Relaxed structures: P4/nmm Ba2OTe(001) on P-1 CaGe2O5(10-1)

3 cells of Ba2OTe(001) on 2 of CaGe2O5(10-1), with [110] along [111]; the film is strained by +4.5% and −2.0% in the plane and −0.2% along its normal. The learned potential PET-MAD placed the film on the substrate, for up to three pairs of terminations. DFT then relaxed up to 6 Å on each side of the interface, with the rest of the substrate held and the rest of the film rigid, and the same atoms of each slab alone.

The interface (24 Ba, 16 Ca, 32 Ge, 92 O and 12 Te atoms), relaxed in r2SCAN+rVV10:
176
Lattice="2.1756 7.0681 0 -11.0514 0 0 0 0 50.4" pbc="T T F"
O -4.756 5.581 6.738
O 0.77 5.581 6.738
O -8.141 1.127 6.901
O -2.615 1.127 6.901
O -7.644 5.849 6.855
O -2.118 5.849 6.855
Ge -6.106 6.488 7.381
Ge -0.58 6.488 7.381
O -5.486 3.049 7.588
O 0.04 3.049 7.588
Ge -6.961 2.234 7.709
Ge -1.435 2.234 7.709
Ge -8.945 5.036 7.734
Ge -3.419 5.036 7.734
O -8.248 3.445 8.266
O -2.722 3.445 8.266
O -6.331 1.014 8.863
O -0.805 1.014 8.863
O -6.326 6.501 9.15
O -0.8 6.501 9.15
Ca -9.797 1.926 9.401
Ca -4.272 1.926 9.401
O -3.844 5.49 9.384
O 1.682 5.49 9.384
Ge -4.787 6.972 10.157
Ge 0.738 6.972 10.157
Ca -7.537 5.141 10.676
Ca -2.011 5.141 10.676
O -7.961 1.228 10.926
O -2.435 1.228 10.926
O -10.793 0.244 10.996
O -5.267 0.244 10.996
O -9.054 3.438 11.399
O -3.528 3.438 11.399
O -6.37 3.247 11.531
O -0.844 3.247 11.531
O -5.361 5.8 11.599
O 0.165 5.8 11.599
Ge -4.971 4.145 12.081
Ge 0.554 4.145 12.081
Ge -7.815 2.271 12.401
Ge -2.289 2.271 12.401
Ge -10.658 0.397 12.722
Ge -5.132 0.397 12.722
O -9.251 1.302 13.24
O -3.726 1.302 13.24
O -8.108 5.821 13.254
O -2.583 5.821 13.254
O -6.57 1.145 13.381
O -1.044 1.145 13.381
O -4.835 4.282 13.825
O 0.691 4.282 13.825
O -7.764 3.316 13.895
O -2.238 3.316 13.895
Ca -5.891 6.531 14.211
Ca -0.365 6.531 14.211
Ge -8.697 4.644 14.714
Ge -3.171 4.644 14.714
Ca -5.977 2.757 15.217
Ca -0.452 2.757 15.217
O -4.105 5.973 15.533
O 1.421 5.973 15.533
O -7.034 5.007 15.602
O -1.508 5.007 15.602
O -7.474 1.075 16.046
O -1.948 1.075 16.046
O -10.318 0.918 16.188
O -4.792 0.918 16.188
O -9.286 3.467 16.174
O -3.76 3.467 16.174
Ge -8.911 1.823 16.706
Ge -3.386 1.823 16.706
Ge -4.053 7.017 17.026
Ge 1.472 7.017 17.026
Ge -6.897 5.143 17.347
Ge -1.371 5.143 17.347
O -6.523 3.499 17.879
O -0.997 3.499 17.879
O -5.49 6.048 17.865
O 0.035 6.048 17.865
O -8.334 5.891 18.006
O -2.809 5.891 18.006
O -6.178 0.993 18.52
O -0.652 0.993 18.52
O -8.775 1.96 18.45
O -3.249 1.96 18.45
Ca -4.305 4.209 18.836
Ca 1.22 4.209 18.836
Ge -7.131 2.309 19.322
Ge -1.585 2.314 19.351
Ca -4.399 0.432 19.84
Ca -9.943 0.413 19.874
O 0.05 2.736 20.247
O -5.484 2.751 20.19
O -8.071 3.617 20.183
O -2.55 3.608 20.205
O -7.717 1.103 20.677
O 1.756 5.73 20.705
O -3.743 5.782 20.669
O -2.133 1.105 20.823
O -6.596 5.629 20.898
O -1.094 5.686 20.887
Ge -5.178 6.58 21.285
Ge 0.361 6.529 21.381
Ge -8.062 4.594 21.7
Ge -2.507 4.676 21.681
Ge -5.335 2.844 21.916
Ge 0.208 2.795 21.996
O -4.859 1.171 22.24
O -10.402 1.091 22.301
O -9.422 3.586 22.599
O -3.963 3.717 22.553
O -6.769 3.464 22.709
O -1.22 3.581 22.697
O -4.979 6.814 23.008
O 0.563 6.666 23.127
O -8.03 5.605 23.2
O -2.547 5.702 23.198
Ca -2.61 1.819 23.503
Ge -5.36 0.253 23.737
Ge -10.852 0.157 23.835
Ca -8.269 1.816 24.033
Ca -5.987 5.226 24.168
Ca -0.778 5.498 24.545
O -0.658 1.492 24.644
O -3.867 0.43 24.749
O -6.313 1.274 24.789
O -9.43 0.036 24.931
Te -4.001 4.451 26.76
Ba -5.131 0.956 27.061
Ba -0.79 2.591 27.119
Ba -7.421 5.67 27.279
Te 0.248 6.195 27.521
Te -8.441 2.23 27.577
O -5.18 0.746 29.645
O -0.898 2.893 29.577
O -7.365 5.534 29.67
Ba -1.936 5.324 30.274
Ba -6.354 3.141 30.429
Ba -10.75 0.663 30.517
Ba -9.695 4.177 30.461
Ba -5.154 6.699 30.588
Ba -3.053 1.783 30.653
O -8.543 1.851 31.351
O -4.134 4.207 31.351
O 0.275 6.563 31.351
Te -5.22 0.671 33.451
Te -0.811 3.027 33.451
Te -7.453 5.383 33.451
Ba -8.542 1.851 33.787
Ba -4.133 4.207 33.787
Ba 0.276 6.563 33.787
Ba -5.224 0.671 37.124
Ba -0.815 3.027 37.124
Ba -7.458 5.383 37.124
Te -8.544 1.849 37.46
Te -4.135 4.205 37.46
Te 0.274 6.561 37.46
O -5.22 0.671 39.559
O -0.811 3.027 39.559
O -7.454 5.383 39.559
Ba -10.752 0.672 40.359
Ba -6.343 3.028 40.359
Ba -1.933 5.384 40.359
Ba -3.024 1.849 40.484
Ba -9.666 4.205 40.484
Ba -5.258 6.561 40.484
O -8.538 1.856 41.305
O -4.129 4.212 41.305
O 0.28 6.568 41.305
Te -5.216 0.675 43.373
Te -0.807 3.031 43.373
Te -7.45 5.387 43.373
Ba -8.537 1.855 43.681
Ba -4.128 4.211 43.681
Ba 0.281 6.567 43.681

The strained slab of P4/nmm Ba2OTe(001) alone (24 Ba, 12 O and 12 Te atoms), relaxed in r2SCAN+rVV10:
48
Lattice="2.1756 7.0681 0 -11.0514 0 0 0 0 30.24" pbc="T T F"
Ba -5.227 0.637 6.882
Ba -0.818 2.995 6.882
Ba -7.46 5.349 6.881
Te -8.548 1.815 7.188
Te -4.139 4.171 7.188
Te 0.27 6.527 7.188
O -5.227 0.637 9.253
O -0.818 2.994 9.253
O -7.461 5.35 9.253
Ba -10.753 0.637 10.072
Ba -6.347 2.986 10.073
Ba -1.937 5.353 10.073
Ba -3.021 1.818 10.208
Ba -9.666 4.173 10.208
Ba -5.259 6.52 10.208
O -8.55 1.812 11.018
O -4.141 4.168 11.018
O 0.268 6.524 11.018
Te -5.227 0.632 13.118
Te -0.818 2.988 13.118
Te -7.46 5.344 13.118
Ba -8.549 1.812 13.454
Ba -4.14 4.168 13.454
Ba 0.269 6.524 13.454
Ba -5.231 0.632 16.791
Ba -0.823 2.988 16.791
Ba -7.465 5.344 16.791
Te -8.551 1.81 17.127
Te -4.142 4.166 17.127
Te 0.267 6.522 17.127
O -5.227 0.632 19.226
O -0.818 2.988 19.226
O -7.461 5.344 19.226
Ba -10.758 0.633 20.026
Ba -6.349 2.989 20.026
Ba -1.941 5.345 20.026
Ba -3.031 1.81 20.151
Ba -9.674 4.166 20.151
Ba -5.264 6.522 20.151
O -8.545 1.817 20.971
O -4.136 4.173 20.971
O 0.273 6.529 20.971
Te -5.223 0.636 23.04
Te -0.814 2.992 23.04
Te -7.457 5.348 23.04
Ba -8.544 1.816 23.348
Ba -4.135 4.172 23.348
Ba 0.274 6.528 23.348

The interface (24 Ba, 16 Ca, 32 Ge, 92 O and 12 Te atoms), relaxed in r2SCAN+rVV10:
176
Lattice="2.1756 7.0681 0 -11.0514 0 0 0 0 50.4" pbc="T T F"
O -10.273 1.974 6.794
O -4.748 1.974 6.794
O -7.835 0.738 6.997
O -2.309 0.738 6.997
Ca -5.684 3.921 7.315
Ca -0.159 3.921 7.315
Ge -8.792 1.95 7.775
Ge -3.266 1.95 7.775
Ca -5.926 0.457 8.013
Ca -0.4 0.457 8.013
O -9.317 3.626 8.393
O -3.791 3.626 8.393
O -6.898 2.581 8.565
O -1.372 2.581 8.565
O -5.133 5.723 8.931
O 0.393 5.723 8.931
O -7.959 5.636 9.034
O -2.434 5.636 9.034
O -9.219 1.094 9.371
O -3.694 1.094 9.371
Ge -6.561 6.472 9.653
Ge -1.036 6.472 9.653
Ge -9.347 4.631 9.934
Ge -3.821 4.631 9.934
Ge -6.7 2.732 10.289
Ge -1.174 2.732 10.289
O -5.247 3.61 10.742
O 0.278 3.61 10.742
O -6.378 1.099 10.852
O -0.852 1.099 10.852
O -8.111 3.534 10.94
O -2.585 3.534 10.94
O -3.797 5.671 11.423
O 1.728 5.671 11.423
O -6.394 6.535 11.392
O -0.869 6.535 11.392
Ca -9.641 1.787 11.762
Ca -4.116 1.787 11.762
Ge -4.757 6.966 12.274
Ge 0.769 6.966 12.274
Ca -7.563 5.08 12.777
Ca -2.037 5.08 12.777
O -7.866 1.227 13.093
O -2.34 1.227 13.093
O -10.795 0.261 13.163
O -5.269 0.261 13.163
O -9.059 3.397 13.607
O -3.534 3.397 13.607
O -6.378 3.24 13.748
O -0.852 3.24 13.748
O -5.345 5.789 13.734
O 0.18 5.789 13.734
Ge -4.971 4.145 14.266
Ge 0.554 4.145 14.266
Ge -7.815 2.271 14.587
Ge -2.289 2.271 14.587
Ge -10.658 0.397 14.907
Ge -5.132 0.397 14.907
O -9.251 1.302 15.425
O -3.726 1.302 15.425
O -8.108 5.821 15.439
O -2.583 5.821 15.439
O -6.57 1.145 15.566
O -1.044 1.145 15.566
O -4.835 4.282 16.01
O 0.691 4.282 16.01
O -7.764 3.316 16.08
O -2.238 3.316 16.08
Ca -5.891 6.531 16.396
Ca -0.365 6.531 16.396
Ge -8.697 4.644 16.899
Ge -3.171 4.644 16.899
Ca -5.977 2.757 17.402
Ca -0.452 2.757 17.402
O -4.105 5.973 17.718
O 1.421 5.973 17.718
O -7.034 5.007 17.788
O -1.508 5.007 17.788
O -7.474 1.075 18.232
O -1.948 1.075 18.232
O -10.318 0.918 18.373
O -4.792 0.918 18.373
O -9.286 3.467 18.359
O -3.76 3.467 18.359
Ge -8.911 1.823 18.891
Ge -3.386 1.823 18.891
Ge -4.053 7.017 19.212
Ge 1.472 7.017 19.212
Ge -6.909 5.142 19.534
Ge -1.386 5.137 19.538
O -5.515 6.077 20.046
O -6.5 3.518 20.079
O -0.97 3.503 20.085
O 0.03 6.045 20.051
O -8.363 5.865 20.201
O -2.825 5.879 20.202
O -8.778 1.981 20.611
O -3.254 1.954 20.629
O -6.131 1.039 20.67
O -0.607 1.023 20.697
Ca 1.142 4.145 20.951
Ca -4.364 4.238 21.052
Ge -7.106 2.289 21.544
Ge -1.606 2.24 21.568
Ca -9.833 0.45 21.958
Ca -4.425 0.487 22.076
O -8.118 3.69 22.203
O -2.478 3.693 22.227
O -5.507 2.754 22.534
O 0.071 2.573 22.674
O -7.716 1.104 22.852
O -2.274 1.137 22.907
O -6.588 5.741 23.032
O -3.691 5.925 22.986
O -1.09 5.793 23.224
O -9.139 6.175 23.159
Ge -7.995 4.701 23.61
Ge -2.501 4.652 23.695
Ge -5.189 6.666 23.833
Ge 0.318 6.731 23.803
Ge -5.42 3.053 24.3
Ge 0.181 3.031 24.396
O -9.546 4.182 24.56
O -3.934 3.99 24.677
O -6.958 3.817 24.811
O -1.377 3.748 24.858
O -5.16 1.594 25.169
O 0.34 7.048 25.489
Ba -2.883 2.37 26.63
Te -10.297 1.764 26.652
Ba -6.875 0.708 26.898
Ba -9.269 5.377 26.924
Te -1.643 6.135 27.631
Te -5.969 4.219 27.704
O -7.136 0.618 29.423
O -2.653 2.7 29.394
O -9.297 5.231 29.439
Ba -1.577 0.394 30.238
Ba -8.191 2.921 30.227
Ba -0.476 3.912 30.238
Ba -3.747 4.997 30.194
Ba -4.879 1.534 30.332
Ba -7.008 6.386 30.387
O -10.383 1.574 31.141
O -5.974 3.93 31.141
O -1.565 6.286 31.141
Te -7.06 0.394 33.241
Te -2.651 2.75 33.241
Te -9.294 5.106 33.241
Ba -10.383 1.573 33.577
Ba -5.974 3.929 33.577
Ba -1.565 6.285 33.577
Ba -7.065 0.393 36.914
Ba -2.656 2.749 36.914
Ba -9.299 5.105 36.914
Te -10.384 1.572 37.25
Te -5.975 3.928 37.25
Te -1.566 6.284 37.25
O -7.061 0.394 39.349
O -2.652 2.75 39.349
O -9.294 5.106 39.349
Ba -1.541 0.395 40.149
Ba -8.183 2.751 40.149
Ba -3.774 5.107 40.149
Ba -4.865 1.572 40.274
Ba -0.456 3.928 40.274
Ba -7.098 6.284 40.274
O -10.379 1.579 41.095
O -5.97 3.935 41.095
O -1.561 6.291 41.095
Te -7.057 0.398 43.163
Te -2.648 2.754 43.163
Te -9.29 5.11 43.163
Ba -10.378 1.577 43.471
Ba -5.969 3.933 43.471
Ba -1.56 6.289 43.471
